Relaxed structures: I41/amd Mo2N(001) on F-43m LuNiSb(110)

3 cells of Mo2N(001) on 2 of LuNiSb(110), with [100] along [1-10]; the film is strained by +3.0% and −2.9% in the plane and +0.5% along its normal. The learned potential PET-MAD placed the film on the substrate, for up to three pairs of terminations. DFT then relaxed up to 6 Å on each side of the interface, with the rest of the substrate held and the rest of the film rigid, and the same atoms of each slab alone.

The interface (22 Lu, 36 Mo, 18 N, 22 Ni and 22 Sb atoms), relaxed in r2SCAN+rVV10:
120
Lattice="4.3831 0 0 0 12.3972 0 0 0 48" pbc="T T F"
Sb 4.383 3.116 6.72
Sb 4.383 9.315 6.72
Lu 0 0.015 6.807
Lu 0 6.213 6.807
Ni 2.192 4.602 6.956
Ni 2.192 10.8 6.956
Sb 2.191 0.011 8.997
Ni 0 1.529 9.011
Lu 2.191 3.095 8.986
Sb 2.191 6.21 8.997
Ni 0 7.728 9.011
Lu 2.191 9.293 8.986
Sb 0 3.094 11.195
Ni 2.191 4.648 11.19
Lu 0 6.194 11.197
Sb 0 9.293 11.195
Ni 2.191 10.847 11.19
Lu 0 12.393 11.197
Sb 2.192 0 13.38
Ni 0 1.55 13.38
Lu 2.192 3.099 13.38
Sb 2.192 6.199 13.38
Ni 0 7.748 13.38
Lu 2.192 9.298 13.38
Lu 0 0 15.572
Sb 0 3.099 15.572
Ni 2.192 4.649 15.572
Lu 0 6.199 15.572
Sb 0 9.298 15.572
Ni 2.192 10.848 15.572
Sb 2.192 0 17.764
Ni 0 1.55 17.764
Lu 2.192 3.099 17.764
Sb 2.192 6.199 17.764
Ni 0 7.748 17.764
Lu 2.192 9.298 17.764
Lu 0 0 19.955
Sb 0 3.099 19.955
Ni 2.192 4.649 19.955
Lu 0 6.199 19.955
Sb 0 9.298 19.955
Ni 2.192 10.848 19.955
Sb 2.192 0 22.147
Ni 0 1.55 22.147
Lu 2.192 3.099 22.147
Sb 2.192 6.199 22.147
Ni 0 7.748 22.147
Lu 2.192 9.298 22.147
Lu 0.022 0.008 24.349
Sb 0 3.106 24.335
Ni 2.185 4.651 24.33
Lu 4.374 6.198 24.332
Sb 0.007 9.309 24.317
Ni 2.208 10.864 24.331
Sb 2.257 0.014 26.55
Ni 0.017 1.565 26.506
Lu 2.195 3.126 26.537
Sb 2.164 6.214 26.522
Ni 4.38 7.753 26.472
Lu 2.196 9.312 26.5
Sb 4.378 9.366 28.611
Sb 0.016 3.135 28.669
Lu 4.276 6.278 28.73
Lu 0.201 0.031 28.774
Ni 2.213 4.711 28.771
Ni 2.309 10.85 28.805
N 0.722 0.064 30.957
Mo 2.856 0.046 31.146
N 1.305 8.288 31.145
Mo 3.282 4.222 31.163
Mo 3.49 8.361 31.162
Mo 1.139 10.362 31.19
Mo 0.974 2.151 31.255
N 1.113 4.199 31.253
Mo 1.255 6.233 31.32
Mo 3.272 10.394 32.94
Mo 3.314 2.139 32.953
Mo 3.385 6.28 32.952
Mo 1.008 0.053 33.05
N 3.255 0.07 33.2
Mo 0.984 8.352 33.191
Mo 0.983 4.178 33.283
N 3.21 4.205 33.264
N 3.176 8.332 33.275
Mo 1.038 2.097 35.109
N 3.231 2.125 35.08
Mo 1.056 6.268 35.105
N 3.221 6.273 35.076
Mo 1.03 10.429 35.091
N 3.216 10.4 35.069
Mo 3.075 0.065 35.314
Mo 3.087 4.2 35.324
Mo 3.081 8.333 35.34
Mo 0.907 0.07 36.973
Mo 0.907 4.202 36.973
Mo 0.907 8.334 36.973
N 0.761 2.136 37.19
Mo 2.971 2.136 37.171
N 0.761 6.268 37.19
Mo 2.971 6.268 37.171
N 0.761 10.401 37.19
Mo 2.971 10.401 37.171
N 0.795 0.066 39.057
N 0.795 4.199 39.057
N 0.795 8.331 39.057
Mo 2.97 0.064 39.179
Mo 2.97 4.196 39.179
Mo 2.97 8.329 39.179
Mo 0.712 2.133 39.303
Mo 0.712 6.266 39.303
Mo 0.712 10.398 39.303
Mo 3.068 2.132 40.992
Mo 3.068 6.264 40.992
Mo 3.068 10.396 40.992
Mo 0.71 0.072 41.066
Mo 0.71 4.204 41.066
Mo 0.71 8.337 41.066
N 2.892 0.06 41.359
N 2.892 4.193 41.359
N 2.892 8.325 41.359

The strained slab of I41/amd Mo2N(001) alone (36 Mo and 18 N atoms), relaxed in r2SCAN+rVV10:
54
Lattice="4.3831 0 0 0 12.3972 0 0 0 24" pbc="T T F"
N 1.421 0.144 6.757
N 1.421 4.276 6.757
N 1.421 8.409 6.757
Mo 3.603 0.144 7.064
Mo 3.603 4.276 7.064
Mo 3.603 8.408 7.064
Mo 1.492 2.21 7.169
Mo 1.492 6.342 7.169
Mo 1.492 10.475 7.169
Mo 3.691 2.21 8.788
Mo 3.691 6.342 8.788
Mo 3.691 10.475 8.788
Mo 1.397 0.144 8.938
Mo 1.397 4.276 8.938
Mo 1.397 8.409 8.938
N 3.615 0.144 9.077
N 3.616 4.276 9.077
N 3.615 8.408 9.077
N 3.618 2.21 10.931
N 3.619 6.342 10.931
N 3.618 10.475 10.931
Mo 1.433 2.21 10.959
Mo 1.433 6.342 10.959
Mo 1.433 10.475 10.959
Mo 3.441 0.144 11.181
Mo 3.441 4.276 11.181
Mo 3.441 8.408 11.181
Mo 1.252 0.144 12.819
Mo 1.252 4.276 12.819
Mo 1.252 8.409 12.819
N 1.107 2.21 13.037
Mo 3.317 2.21 13.018
N 1.107 6.343 13.037
Mo 3.317 6.343 13.018
N 1.107 10.475 13.037
Mo 3.317 10.475 13.018
N 1.14 0.141 14.903
N 1.14 4.273 14.903
N 1.14 8.406 14.903
Mo 3.315 0.138 15.025
Mo 3.315 4.271 15.025
Mo 3.315 8.403 15.025
Mo 1.058 2.208 15.149
Mo 1.058 6.34 15.149
Mo 1.058 10.473 15.149
Mo 3.414 2.206 16.839
Mo 3.414 6.338 16.839
Mo 3.414 10.471 16.839
Mo 1.056 0.146 16.912
Mo 1.056 4.279 16.912
Mo 1.056 8.411 16.912
N 3.237 0.135 17.205
N 3.237 4.267 17.205
N 3.237 8.4 17.205
